Relaxed point defects in MgZnSe6Al2Te2Ga2 (P-3m1)

Each is one defect in a periodic cell, named by the atoms that it adds and removes. Nearby atoms may have rearranged, and its site needn't be the most stable one. Unless it was free, the lattice is the bulk crystal's, which may come from another functional.

Zn in place of one Se atom (Al14Ga14Mg7Se41Te14Zn8, charge +1, atomic moments summing to 0.4 μB), loosely relaxed in r2SCAN+rVV10:
98
Lattice="1.9808 10.2925 0 9.904 3.4308 0 3.9616 0 -26.1692" pbc="T T T"
Mg 9.903 3.408 -26.164
Mg 7.959 6.876 -26.155
Mg 9.951 10.302 -26.111
Se 7.862 2.304 -24.752
Se 5.958 5.684 -24.762
Se 11.969 9.118 -24.774
Se 7.905 9.169 -24.781
Se 10.075 5.676 -24.662
Se 13.942 12.761 -24.66
Zn 12.665 5.043 -24.562
Al 7.87 9.137 -22.464
Al 11.855 9.096 -22.46
Al 7.848 2.26 -22.439
Al 13.723 5.647 -22.439
Al 5.876 5.686 -22.444
Al 9.865 5.654 -22.325
Al 13.795 12.586 -22.323
Se 5.893 1.107 -21.457
Se 5.909 7.97 -21.456
Se 9.856 7.986 -21.468
Se 11.809 11.377 -21.475
Se 7.841 4.538 -21.438
Se 13.823 7.978 -21.442
Se 11.719 4.477 -21.188
Te 3.962 2.303 -17.995
Te 7.926 2.3 -17.997
Te 5.939 5.73 -17.993
Te 9.891 5.735 -17.984
Te 7.918 9.163 -17.997
Te 11.885 9.162 -17.999
Te 13.864 12.58 -17.984
Ga 3.964 4.583 -16.699
Ga 7.921 4.577 -16.696
Ga 11.889 4.581 -16.711
Ga 5.95 8.009 -16.697
Ga 9.907 8.019 -16.705
Ga 7.932 11.445 -16.706
Ga 11.887 11.438 -16.697
Se 3.959 4.581 -14.38
Se 7.916 4.58 -14.378
Se 11.878 4.583 -14.39
Se 5.933 8.004 -14.378
Se 9.894 8.017 -14.386
Se 7.912 11.445 -14.386
Se 11.877 11.442 -14.379
Zn 5.95 3.43 -13.056
Zn 9.907 3.439 -13.083
Zn 3.96 6.853 -13.061
Zn 7.923 6.862 -13.08
Zn 11.881 6.871 -13.09
Zn 5.939 10.284 -13.088
Zn 9.892 10.297 -13.094
Se 3.964 2.279 -11.777
Se 7.932 2.28 -11.77
Se 5.949 5.711 -11.763
Se 9.911 5.715 -11.772
Se 3.965 9.142 -11.772
Se 7.925 9.142 -11.772
Se 11.881 9.144 -11.771
Ga 3.95 2.276 -9.459
Ga 7.909 2.275 -9.452
Ga 9.895 5.708 -9.452
Ga 3.951 9.143 -9.454
Ga 7.913 9.142 -9.455
Ga 11.872 9.138 -9.454
Ga 5.931 5.708 -9.444
Te 1.98 1.13 -8.158
Te 3.954 4.554 -8.16
Te 7.92 4.557 -8.157
Te 5.938 7.996 -8.158
Te 9.897 7.989 -8.159
Te 7.916 11.421 -8.158
Te 11.882 11.42 -8.16
Se 5.945 5.754 -4.751
Se 3.997 2.295 -4.689
Se 2.001 5.705 -4.731
Se 9.918 5.72 -4.724
Se 3.967 9.18 -4.72
Se 7.946 9.163 -4.693
Se 9.907 12.554 -4.733
Al 7.917 4.565 -3.761
Al 11.896 11.427 -3.767
Al 1.993 1.166 -3.721
Al 3.998 4.59 -3.739
Al 5.951 8.02 -3.747
Al 9.928 7.991 -3.733
Al 7.954 11.437 -3.675
Se 2.003 7.935 -1.456
Se 2.039 1.199 -1.404
Se 4.074 4.637 -1.429
Se 7.944 4.58 -1.436
Se 9.975 8.014 -1.417
Se 5.894 8.067 -1.438
Se 7.965 11.437 -1.365
Mg 7.903 6.981 -0.278
Mg 2.082 10.212 -0.281
Mg 2.117 3.513 -0.158
Mg 9.952 10.317 0.002

Zn in place of one Se atom (Al14Ga14Mg7Se41Te14Zn8, charge -1, atomic moments summing to 0.4 μB), relaxed in r2SCAN+rVV10:
98
Lattice="1.9808 10.2925 0 9.904 3.4308 0 3.9616 0 -26.1692" pbc="T T T"
Mg 9.881 3.434 -26.089
Mg 7.897 6.87 -26.084
Mg 11.864 6.869 -26.084
Mg 13.85 10.296 -26.081
Mg 3.949 0.038 -26.013
Mg 5.899 3.416 -26.007
Mg 9.872 10.307 -26.034
Se 7.927 2.298 -24.668
Se 5.92 5.721 -24.703
Se 9.875 5.717 -24.732
Se 13.784 5.758 -24.661
Se 7.916 9.14 -24.667
Se 11.863 9.166 -24.705
Se 13.859 12.58 -24.71
Al 5.909 5.692 -22.402
Al 9.864 5.654 -22.437
Al 11.884 9.18 -22.407
Al 13.946 12.568 -22.412
Al 7.998 2.204 -22.338
Al 3.891 2.301 -22.301
Al 8.061 9.109 -22.34
Zn 5.887 1.168 -21.598
Se 11.77 4.524 -21.418
Se 7.903 4.576 -21.429
Se 9.994 7.892 -21.414
Se 5.996 7.962 -21.431
Se 13.807 8.08 -21.403
Se 12.012 11.438 -21.406
Te 3.983 2.307 -18.105
Te 7.939 2.303 -18.101
Te 5.961 5.743 -18.081
Te 9.921 5.737 -18.081
Te 7.945 9.179 -18.104
Te 11.904 9.163 -18.074
Te 13.882 12.601 -18.086
Ga 3.993 4.584 -16.799
Ga 7.946 4.586 -16.803
Ga 11.911 4.591 -16.803
Ga 5.968 8.028 -16.804
Ga 9.924 8.021 -16.799
Ga 11.911 11.448 -16.801
Ga 7.947 11.453 -16.802
Se 3.971 4.578 -14.471
Se 7.935 4.578 -14.475
Se 11.899 4.591 -14.475
Se 5.955 8.015 -14.475
Se 9.905 8.021 -14.471
Se 7.926 11.447 -14.475
Se 11.89 11.443 -14.474
Zn 5.96 3.433 -13.176
Zn 9.924 3.432 -13.187
Zn 3.98 6.856 -13.173
Zn 7.938 6.864 -13.178
Zn 11.893 6.872 -13.164
Zn 5.947 10.29 -13.178
Zn 9.904 10.297 -13.171
Se 3.974 2.282 -11.852
Se 7.939 2.282 -11.852
Se 5.958 5.712 -11.852
Se 9.918 5.709 -11.855
Se 3.974 9.137 -11.855
Se 7.931 9.142 -11.848
Se 11.896 9.146 -11.85
Ga 3.95 2.275 -9.528
Ga 7.911 2.272 -9.528
Ga 5.923 5.706 -9.527
Ga 9.89 5.703 -9.529
Ga 3.951 9.136 -9.53
Ga 7.911 9.139 -9.524
Ga 11.873 9.135 -9.524
Te 1.975 1.124 -8.231
Te 3.954 4.553 -8.22
Te 7.912 4.557 -8.231
Te 5.936 7.987 -8.223
Te 9.898 7.984 -8.225
Te 7.918 11.419 -8.222
Te 11.884 11.418 -8.225
Se 3.949 2.289 -4.639
Se 1.975 5.728 -4.642
Se 5.931 5.723 -4.642
Se 9.903 5.721 -4.637
Se 3.957 9.161 -4.635
Se 7.917 9.155 -4.65
Se 9.896 12.581 -4.646
Al 1.978 1.146 -3.59
Al 3.956 4.573 -3.608
Al 7.919 4.573 -3.616
Al 5.943 8.008 -3.613
Al 9.901 8.009 -3.615
Al 7.919 11.437 -3.614
Al 11.884 11.44 -3.608
Se 1.957 1.153 -1.307
Se 3.92 4.57 -1.33
Se 7.906 4.577 -1.34
Se 1.962 8.031 -1.328
Se 5.92 8.019 -1.335
Se 9.889 8.01 -1.337
Se 7.898 11.435 -1.335

Zn in place of one Te atom (Al14Ga14Mg7Se42Te13Zn8, charge +2), relaxed in r2SCAN+rVV10:
98
Lattice="1.9808 10.2925 0 9.904 3.4308 0 3.9616 0 -26.1692" pbc="T T T"
Se 7.919 2.295 -24.787
Se 5.939 5.726 -24.789
Se 9.901 5.727 -24.787
Se 13.862 5.726 -24.79
Se 7.919 9.159 -24.786
Se 11.882 9.157 -24.787
Se 13.862 12.588 -24.788
Al 3.949 2.295 -22.51
Al 7.905 2.291 -22.507
Al 5.922 5.719 -22.51
Al 9.899 5.725 -22.507
Al 7.905 9.159 -22.505
Al 11.877 9.15 -22.507
Al 13.851 12.588 -22.509
Se 5.926 1.15 -21.47
Se 7.916 4.578 -21.491
Se 11.884 4.577 -21.475
Se 5.929 8.002 -21.485
Se 9.894 8.012 -21.484
Se 13.857 7.998 -21.468
Se 11.874 11.436 -21.488
Te 7.885 2.288 -18.115
Te 5.969 5.635 -18.126
Te 9.963 5.777 -18.137
Te 7.8 9.135 -18.126
Te 11.939 9.168 -18.103
Te 13.844 12.635 -18.113
Ga 5.831 1.171 -16.9
Ga 3.987 4.497 -16.877
Ga 11.903 4.607 -16.868
Ga 7.991 4.559 -16.795
Ga 5.855 7.939 -16.795
Ga 9.881 8.087 -16.823
Ga 11.862 11.465 -16.718
Zn 3.938 2.28 -15.546
Se 3.958 4.546 -14.524
Se 7.963 4.541 -14.457
Se 11.899 4.589 -14.522
Se 5.867 8.013 -14.458
Se 9.924 8.039 -14.48
Se 7.921 11.457 -14.534
Se 11.88 11.469 -14.375
Zn 7.902 6.869 -13.459
Zn 5.956 3.525 -13.043
Zn 6.078 10.262 -12.972
Zn 11.812 6.802 -12.946
Zn 3.982 7.038 -12.851
Zn 10.045 10.19 -12.949
Zn 9.753 3.368 -12.792
Se 3.981 2.289 -11.852
Se 7.83 2.2 -11.759
Se 9.841 5.7 -11.818
Se 5.965 5.775 -11.844
Se 7.992 9.086 -11.848
Se 11.985 9.106 -11.78
Se 3.973 9.272 -11.751
Ga 3.951 2.279 -9.49
Ga 5.931 5.706 -9.499
Ga 9.908 5.7 -9.471
Ga 7.919 9.142 -9.499
Ga 7.895 2.267 -9.408
Ga 11.895 9.134 -9.424
Ga 3.957 9.158 -9.398
Te 1.991 1.159 -8.163
Te 3.985 4.547 -8.187
Te 7.917 4.572 -8.195
Te 5.958 7.982 -8.199
Te 9.897 7.99 -8.203
Te 7.887 11.401 -8.181
Te 11.883 11.42 -8.159
Se 3.96 2.306 -4.724
Se 1.978 5.734 -4.731
Se 5.939 5.737 -4.731
Se 9.901 5.737 -4.727
Se 3.959 9.167 -4.729
Se 7.921 9.166 -4.73
Se 9.9 12.597 -4.729
Al 1.982 1.158 -3.704
Al 3.964 4.59 -3.704
Al 7.923 4.589 -3.706
Al 5.945 8.019 -3.705
Al 9.905 8.021 -3.704
Al 7.925 11.447 -3.704
Al 11.886 11.448 -3.707
Se 1.971 1.155 -1.421
Se 3.952 4.587 -1.42
Se 7.913 4.587 -1.422
Se 1.971 8.017 -1.423
Se 5.932 8.018 -1.421
Se 9.894 8.017 -1.42
Se 7.913 11.448 -1.42
Mg 1.975 3.441 -0.023
Mg 5.936 3.442 -0.024
Mg 9.897 3.441 -0.025
Mg 3.955 6.873 -0.023
Mg 7.916 6.872 -0.024
Mg 5.936 10.303 -0.023
Mg 9.897 10.303 -0.023

Zn in place of one Te atom (Al14Ga14Mg7Se42Te13Zn8, charge -2), relaxed in r2SCAN+rVV10:
98
Lattice="1.9808 10.2925 0 9.904 3.4308 0 3.9616 0 -26.1692" pbc="T T T"
Mg 5.945 3.434 -26.153
Mg 11.881 6.863 -26.154
Mg 5.942 10.29 -26.154
Mg 9.904 3.431 -26.143
Mg 7.923 6.863 -26.139
Mg 9.905 10.294 -26.142
Mg 13.865 10.293 -26.143
Se 13.867 5.718 -24.768
Se 7.922 2.288 -24.747
Se 5.942 5.717 -24.745
Se 9.907 5.717 -24.746
Se 11.888 9.147 -24.747
Se 7.925 9.153 -24.744
Se 13.869 12.582 -24.748
Al 3.96 2.292 -22.471
Al 7.918 2.294 -22.444
Al 5.938 5.719 -22.441
Al 9.905 5.725 -22.443
Al 7.919 9.156 -22.44
Al 11.883 9.15 -22.444
Al 13.864 12.587 -22.445
Se 7.922 4.577 -21.456
Se 5.941 8.005 -21.455
Se 9.905 8.005 -21.453
Se 11.886 11.436 -21.458
Se 5.928 1.153 -21.444
Se 11.897 4.582 -21.449
Se 13.865 7.989 -21.446
Te 7.953 2.353 -18.04
Te 9.843 5.68 -18.028
Te 5.885 5.802 -18.038
Te 7.998 9.162 -18.045
Te 11.832 9.222 -18.041
Te 13.868 12.551 -18.045
Zn 3.947 2.324 -17.36
Ga 5.879 1.197 -16.844
Ga 3.902 4.553 -16.819
Ga 7.823 4.61 -16.774
Ga 11.939 4.604 -16.821
Ga 9.94 7.96 -16.783
Ga 5.996 8.072 -16.785
Ga 11.876 11.487 -16.75
Se 11.795 4.527 -14.42
Se 7.897 4.596 -14.429
Se 3.952 4.707 -14.415
Se 5.953 8.031 -14.439
Se 9.908 7.998 -14.438
Se 8.017 11.402 -14.438
Se 11.884 11.457 -14.416
Zn 5.907 3.42 -13.271
Zn 11.929 6.853 -13.276
Zn 5.963 10.343 -13.292
Zn 9.888 3.432 -13.097
Zn 3.976 6.891 -13.059
Zn 7.927 6.869 -13.121
Zn 9.918 10.296 -13.104
Se 3.974 2.286 -11.847
Se 7.919 2.304 -11.773
Se 5.959 5.704 -11.768
Se 9.922 5.731 -11.785
Se 7.918 9.148 -11.784
Se 11.879 9.138 -11.778
Se 3.992 9.158 -11.777
Ga 3.944 2.28 -9.536
Ga 7.916 2.293 -9.467
Ga 5.934 5.722 -9.462
Ga 9.869 5.716 -9.477
Ga 3.945 9.115 -9.47
Ga 7.905 9.127 -9.477
Ga 11.84 9.146 -9.472
Te 1.98 1.131 -8.197
Te 3.94 4.55 -8.192
Te 7.9 11.426 -8.19
Te 7.909 4.562 -8.135
Te 5.936 7.993 -8.134
Te 9.885 7.99 -8.138
Te 11.871 11.419 -8.143
Se 3.958 2.286 -4.691
Se 1.977 5.716 -4.691
Se 5.933 5.718 -4.689
Se 9.899 5.718 -4.689
Se 3.955 9.148 -4.688
Se 7.916 9.151 -4.687
Se 9.897 12.575 -4.688
Al 1.978 1.138 -3.685
Al 3.956 4.566 -3.683
Al 7.917 4.568 -3.689
Al 5.937 7.999 -3.684
Al 9.899 7.999 -3.688
Al 7.917 11.431 -3.681
Al 11.88 11.427 -3.684
Se 1.98 1.144 -1.391
Se 3.961 4.578 -1.387
Se 7.918 4.574 -1.394
Se 1.978 8.002 -1.388
Se 5.936 8.008 -1.388
Se 9.9 8.008 -1.392
Se 7.92 11.437 -1.385

Zn in place of one Te atom (Al14Ga14Mg7Se42Te13Zn8, charge +1, atomic moments summing to 0.6 μB), loosely relaxed in r2SCAN+rVV10:
98
Lattice="1.9808 10.2925 0 9.904 3.4308 0 3.9616 0 -26.1692" pbc="T T T"
Se 7.882 2.303 -24.8
Se 5.902 5.731 -24.803
Se 9.866 5.733 -24.794
Se 13.827 5.734 -24.812
Se 7.883 9.166 -24.8
Se 11.846 9.167 -24.802
Se 13.825 12.6 -24.803
Al 3.881 2.289 -22.527
Al 7.843 2.294 -22.512
Al 5.862 5.709 -22.516
Al 9.829 5.721 -22.505
Al 7.837 9.149 -22.512
Al 11.803 9.158 -22.515
Al 13.782 12.586 -22.516
Se 5.856 1.144 -21.504
Se 7.847 4.572 -21.498
Se 11.823 4.577 -21.494
Se 5.851 7.993 -21.519
Se 9.826 8.007 -21.504
Se 13.782 7.993 -21.509
Se 11.806 11.441 -21.505
Te 7.551 8.922 -18.22
Te 11.727 9.219 -18.152
Te 5.632 5.371 -18.089
Te 9.825 5.616 -18.118
Te 7.537 2.078 -18
Te 13.687 12.72 -18.013
Ga 3.501 4.051 -17.036
Ga 12.393 4.966 -17.043
Ga 9.674 7.986 -17.038
Ga 5.252 0.939 -16.89
Ga 7.775 4.418 -16.859
Ga 5.591 7.731 -16.898
Ga 11.664 11.486 -16.727
Se 3.657 4.643 -14.687
Se 11.807 4.726 -14.7
Se 9.572 8.225 -14.669
Se 7.789 4.353 -14.478
Se 5.751 7.903 -14.541
Se 7.825 11.176 -14.52
Se 11.821 11.472 -14.363
Zn 4.056 2.375 -14.185
Zn 7.796 6.699 -13.885
Zn 11.439 7.014 -13.743
Zn 9.962 3.503 -13.252
Zn 4.016 6.991 -12.941
Zn 6.388 10.12 -12.656
Zn 10.166 10.314 -12.704
Zn 6.273 3.508 -12.269
Se 10.02 5.722 -11.984
Se 6.107 5.854 -11.776
Se 12.145 9.045 -11.815
Se 4.183 9.284 -11.839
Se 8.295 8.98 -11.707
Se 4.281 2.222 -11.636
Se 8.243 2.282 -11.599
Ga 10.118 5.772 -9.653
Ga 4.179 9.216 -9.494
Ga 12.091 9.2 -9.476
Ga 6.136 5.799 -9.436
Ga 8.163 9.235 -9.388
Ga 4.183 2.348 -9.289
Ga 8.127 2.344 -9.255
Te 2.128 1.197 -8.206
Te 8.168 4.702 -8.189
Te 10.15 7.995 -8.212
Te 6.148 8.088 -8.171
Te 4.172 4.661 -8.126
Te 12.157 11.458 -8.149
Te 8.14 11.468 -8.022
Se 3.972 2.327 -4.735
Se 1.992 5.757 -4.733
Se 5.957 5.758 -4.73
Se 9.92 5.758 -4.727
Se 3.976 9.189 -4.729
Se 7.938 9.184 -4.729
Se 9.921 12.622 -4.728
Al 1.996 1.177 -3.71
Al 3.976 4.61 -3.713
Al 7.941 4.613 -3.709
Al 5.957 8.039 -3.709
Al 9.921 8.039 -3.708
Al 7.938 11.47 -3.713
Al 11.903 11.469 -3.711
Se 1.953 1.166 -1.429
Se 3.933 4.599 -1.431
Se 7.891 4.597 -1.429
Se 1.953 8.027 -1.43
Se 5.911 8.028 -1.428
Se 9.874 8.03 -1.428
Se 7.893 11.46 -1.432
Mg 9.869 3.449 -0.027
Mg 1.948 3.451 -0.028
Mg 5.905 3.451 -0.022
Mg 3.928 6.881 -0.018
Mg 7.886 6.881 -0.023
Mg 5.908 10.313 -0.023
Mg 9.869 10.314 -0.023

Zn in place of one Te atom (Al14Ga14Mg7Se42Te13Zn8, charge -1, atomic moments summing to 0.7 μB), relaxed in r2SCAN+rVV10:
98
Lattice="1.9808 10.2925 0 9.904 3.4308 0 3.9616 0 -26.1692" pbc="T T T"
Mg 5.942 3.433 -26.157
Mg 11.879 6.862 -26.159
Mg 5.94 10.289 -26.157
Mg 13.863 10.292 -26.151
Mg 9.901 3.429 -26.149
Mg 7.92 6.862 -26.146
Mg 9.902 10.292 -26.149
Se 7.92 2.287 -24.75
Se 9.905 5.716 -24.751
Se 13.865 5.717 -24.77
Se 11.887 9.147 -24.753
Se 13.867 12.582 -24.752
Se 5.94 5.717 -24.75
Se 7.922 9.151 -24.747
Al 3.954 2.29 -22.478
Al 7.91 2.292 -22.453
Al 5.93 5.714 -22.453
Al 9.899 5.722 -22.454
Al 11.876 9.151 -22.457
Al 13.859 12.586 -22.456
Al 7.912 9.156 -22.45
Se 7.918 4.575 -21.458
Se 11.893 4.582 -21.451
Se 5.935 8.001 -21.461
Se 9.9 8.005 -21.46
Se 13.855 7.99 -21.45
Se 11.88 11.438 -21.463
Se 5.925 1.151 -21.443
Te 7.952 9.09 -18.066
Te 7.942 2.338 -18.023
Te 5.841 5.718 -18.001
Te 9.844 5.711 -18.038
Te 11.831 9.278 -18.048
Te 13.91 12.655 -18.021
Zn 3.983 2.307 -17.4
Ga 7.862 11.419 -16.86
Ga 3.789 4.55 -16.781
Ga 11.87 4.68 -16.764
Ga 5.959 8.023 -16.757
Ga 9.923 8.002 -16.775
Ga 7.83 4.597 -16.739
Ga 11.908 11.544 -16.726
Se 8.025 11.396 -14.463
Se 7.918 4.588 -14.408
Se 11.834 4.552 -14.416
Se 3.955 4.679 -14.421
Se 5.949 8.018 -14.421
Se 9.914 8.005 -14.442
Se 11.906 11.474 -14.401
Zn 5.922 3.407 -13.264
Zn 11.932 6.862 -13.26
Zn 5.999 10.339 -13.288
Zn 7.924 6.866 -13.097
Zn 9.925 10.3 -13.091
Zn 9.896 3.422 -13.024
Zn 3.968 6.897 -13.018
Se 3.983 2.281 -11.855
Se 7.917 2.292 -11.775
Se 5.95 5.698 -11.783
Se 9.924 5.731 -11.793
Se 7.931 9.142 -11.799
Se 11.881 9.138 -11.788
Se 4.007 9.167 -11.772
Ga 3.952 2.275 -9.541
Ga 7.913 2.282 -9.464
Ga 5.926 5.717 -9.471
Ga 9.878 5.707 -9.48
Ga 3.949 9.132 -9.462
Ga 7.91 9.128 -9.489
Ga 11.858 9.146 -9.475
Te 1.985 1.14 -8.197
Te 3.946 4.541 -8.199
Te 7.91 4.562 -8.159
Te 5.94 7.992 -8.159
Te 9.893 7.987 -8.167
Te 7.902 11.418 -8.197
Te 11.878 11.42 -8.155
Se 3.961 2.29 -4.695
Se 1.982 5.719 -4.694
Se 5.939 5.72 -4.692
Se 9.905 5.719 -4.694
Se 3.961 9.152 -4.693
Se 7.922 9.153 -4.691
Se 9.902 12.579 -4.692
Al 1.986 1.142 -3.683
Al 3.964 4.571 -3.682
Al 7.926 4.572 -3.686
Al 5.946 8.004 -3.683
Al 9.908 8.003 -3.686
Al 7.924 11.435 -3.68
Al 11.889 11.433 -3.684
Se 1.977 1.143 -1.391
Se 3.958 4.576 -1.389
Se 7.917 4.573 -1.394
Se 1.976 8.002 -1.391
Se 5.935 8.006 -1.391
Se 9.899 8.006 -1.394
Se 7.918 11.436 -1.388

Zn in place of one Ga atom (Al14Ga13Mg7Se42Te14Zn8, charge -1), relaxed in r2SCAN+rVV10:
98
Lattice="1.9808 10.2925 0 9.904 3.4308 0 3.9616 0 -26.1692" pbc="T T T"
Mg 3.961 0 -26.158
Mg 5.941 3.43 -26.158
Mg 9.902 3.43 -26.162
Mg 7.923 6.863 -26.161
Mg 11.884 6.86 -26.161
Mg 9.903 10.292 -26.159
Mg 13.865 10.292 -26.164
Se 7.925 2.286 -24.76
Se 5.944 5.718 -24.766
Se 9.905 5.717 -24.765
Se 13.866 5.717 -24.759
Se 7.924 9.148 -24.759
Se 11.887 9.148 -24.766
Se 13.866 12.578 -24.766
Al 3.953 2.286 -22.462
Al 7.915 2.287 -22.463
Al 5.933 5.717 -22.47
Al 9.896 5.717 -22.469
Al 7.917 9.148 -22.462
Al 11.878 9.148 -22.47
Al 13.857 12.576 -22.471
Se 5.938 1.139 -21.462
Se 7.918 4.572 -21.467
Se 11.878 4.565 -21.468
Se 5.937 7.999 -21.468
Se 9.904 7.999 -21.466
Se 13.861 8.002 -21.467
Se 11.882 11.43 -21.468
Te 3.957 2.299 -18.025
Te 7.931 2.302 -18.025
Te 5.938 5.718 -17.99
Te 9.909 5.721 -17.989
Te 7.932 9.142 -18.028
Te 11.887 9.168 -17.989
Te 13.881 12.584 -17.986
Ga 3.961 4.544 -16.727
Ga 7.934 4.545 -16.728
Ga 11.922 4.591 -16.727
Ga 5.992 8.014 -16.729
Ga 9.889 8.017 -16.729
Zn 7.932 11.434 -16.727
Ga 11.868 11.466 -16.729
Se 3.961 4.574 -14.394
Se 7.921 4.574 -14.394
Se 11.887 4.581 -14.394
Se 5.943 8.004 -14.396
Se 9.898 8.014 -14.395
Se 7.914 11.44 -14.381
Se 11.881 11.441 -14.396
Zn 5.95 3.37 -13.135
Zn 9.915 3.428 -13.105
Zn 3.967 6.856 -13.111
Zn 7.923 6.861 -13.102
Zn 11.887 6.873 -13.107
Zn 5.993 10.316 -13.142
Zn 9.848 10.327 -13.145
Se 3.953 2.289 -11.752
Se 7.944 2.291 -11.751
Se 5.945 5.688 -11.783
Se 9.914 5.713 -11.771
Se 3.992 9.149 -11.783
Se 7.93 9.129 -11.751
Se 11.871 9.163 -11.785
Ga 5.925 5.712 -9.469
Ga 9.892 5.715 -9.454
Ga 3.951 9.143 -9.47
Ga 11.872 9.147 -9.471
Ga 3.941 2.286 -9.446
Ga 7.911 2.287 -9.445
Ga 7.911 9.138 -9.444
Te 1.97 1.126 -8.151
Te 3.951 4.569 -8.155
Te 7.912 4.574 -8.152
Te 5.932 7.989 -8.155
Te 9.906 7.996 -8.152
Te 11.883 11.423 -8.159
Te 7.914 11.424 -8.149
Se 3.963 2.292 -4.699
Se 1.984 5.723 -4.699
Se 5.945 5.722 -4.697
Se 9.907 5.723 -4.696
Se 3.964 9.155 -4.696
Se 7.926 9.153 -4.699
Se 9.907 12.584 -4.699
Al 1.988 1.145 -3.688
Al 3.967 4.575 -3.69
Al 7.93 4.574 -3.691
Al 5.949 8.006 -3.69
Al 9.911 8.006 -3.691
Al 7.929 11.437 -3.693
Al 11.891 11.436 -3.691
Se 1.978 1.144 -1.397
Se 3.958 4.575 -1.399
Se 7.921 4.574 -1.4
Se 1.979 8.007 -1.4
Se 5.94 8.006 -1.399
Se 9.901 8.005 -1.4
Se 7.919 11.436 -1.401

Ga in place of one Se atom (Al14Ga15Mg7Se41Te14Zn7, charge +1), relaxed in r2SCAN+rVV10:
98
Lattice="1.9808 10.2925 0 9.904 3.4308 0 3.9616 0 -26.1692" pbc="T T T"
Se 7.949 2.288 -24.786
Se 5.967 5.719 -24.795
Se 9.928 5.716 -24.793
Se 13.89 5.718 -24.798
Se 7.95 9.149 -24.788
Se 11.912 9.144 -24.798
Se 13.89 12.578 -24.8
Al 4.032 2.254 -22.516
Al 7.993 2.256 -22.502
Al 6.009 5.678 -22.513
Al 9.978 5.682 -22.51
Al 7.994 9.117 -22.505
Al 11.969 9.107 -22.516
Al 13.942 12.545 -22.519
Se 6.013 1.108 -21.496
Se 7.998 4.544 -21.492
Se 11.969 4.532 -21.507
Se 6.018 7.959 -21.508
Se 9.992 7.965 -21.504
Se 13.948 7.956 -21.496
Se 11.974 11.388 -21.514
Te 8.245 2.141 -18.314
Te 8.194 9.003 -18.256
Te 10.283 5.501 -18.156
Te 12.296 8.973 -18.084
Te 14.265 12.515 -18.116
Te 6.202 5.625 -17.985
Te 4.445 2.166 -17.755
Ga 10.183 7.841 -17.069
Ga 12.228 11.362 -17.008
Ga 8.252 4.367 -16.949
Ga 12.252 4.444 -16.756
Ga 6.312 7.938 -16.753
Ga 8.53 11.152 -16.688
Ga 4.295 4.485 -16.563
Se 9.976 7.989 -14.731
Se 11.959 11.371 -14.663
Se 7.913 4.271 -14.618
Ga 9.49 10.582 -14.498
Se 12.105 4.54 -14.402
Se 6.114 8.027 -14.418
Se 4.035 4.529 -14.214
Zn 8.032 6.635 -13.823
Zn 10.007 3.467 -13.614
Zn 11.746 6.905 -13.182
Zn 3.742 6.774 -12.925
Zn 5.627 10.23 -12.536
Zn 5.578 3.66 -12.257
Zn 9.451 10.547 -12.148
Se 9.685 5.783 -12.018
Se 3.581 9.115 -11.791
Se 11.564 9.232 -11.723
Se 3.655 2.32 -11.591
Se 7.686 2.583 -11.58
Se 5.768 5.975 -11.602
Se 7.594 9.151 -11.562
Ga 9.547 5.881 -9.665
Ga 3.607 9.229 -9.43
Ga 11.595 9.248 -9.389
Ga 5.598 5.872 -9.283
Ga 3.641 2.386 -9.244
Ga 7.563 2.475 -9.246
Ga 7.559 9.312 -9.239
Te 1.554 1.248 -8.228
Te 9.606 8.063 -8.181
Te 7.68 4.809 -8.103
Te 11.566 11.528 -8.102
Te 3.639 4.684 -8.03
Te 5.556 8.162 -8.017
Te 7.61 11.58 -7.952
Se 3.896 2.342 -4.698
Se 1.924 5.775 -4.705
Se 5.886 5.77 -4.71
Se 9.855 5.771 -4.708
Se 3.901 9.211 -4.698
Se 7.872 9.199 -4.714
Se 9.849 12.637 -4.71
Al 1.926 1.193 -3.679
Al 3.912 4.624 -3.689
Al 7.88 4.626 -3.696
Al 9.859 8.049 -3.695
Al 5.893 8.054 -3.697
Al 7.874 11.483 -3.697
Al 11.835 11.487 -3.691
Se 1.98 1.16 -1.4
Se 3.96 4.592 -1.409
Se 7.92 4.588 -1.416
Se 1.978 8.021 -1.412
Se 5.94 8.021 -1.416
Se 9.901 8.019 -1.415
Se 7.919 11.45 -1.416
Mg 0.011 0.007 -0.013
Mg 1.992 3.44 -0.011
Mg 5.953 3.437 -0.015
Mg 3.974 6.872 -0.013
Mg 7.934 6.866 -0.02
Mg 5.956 10.299 -0.01
Mg 9.915 10.298 -0.019
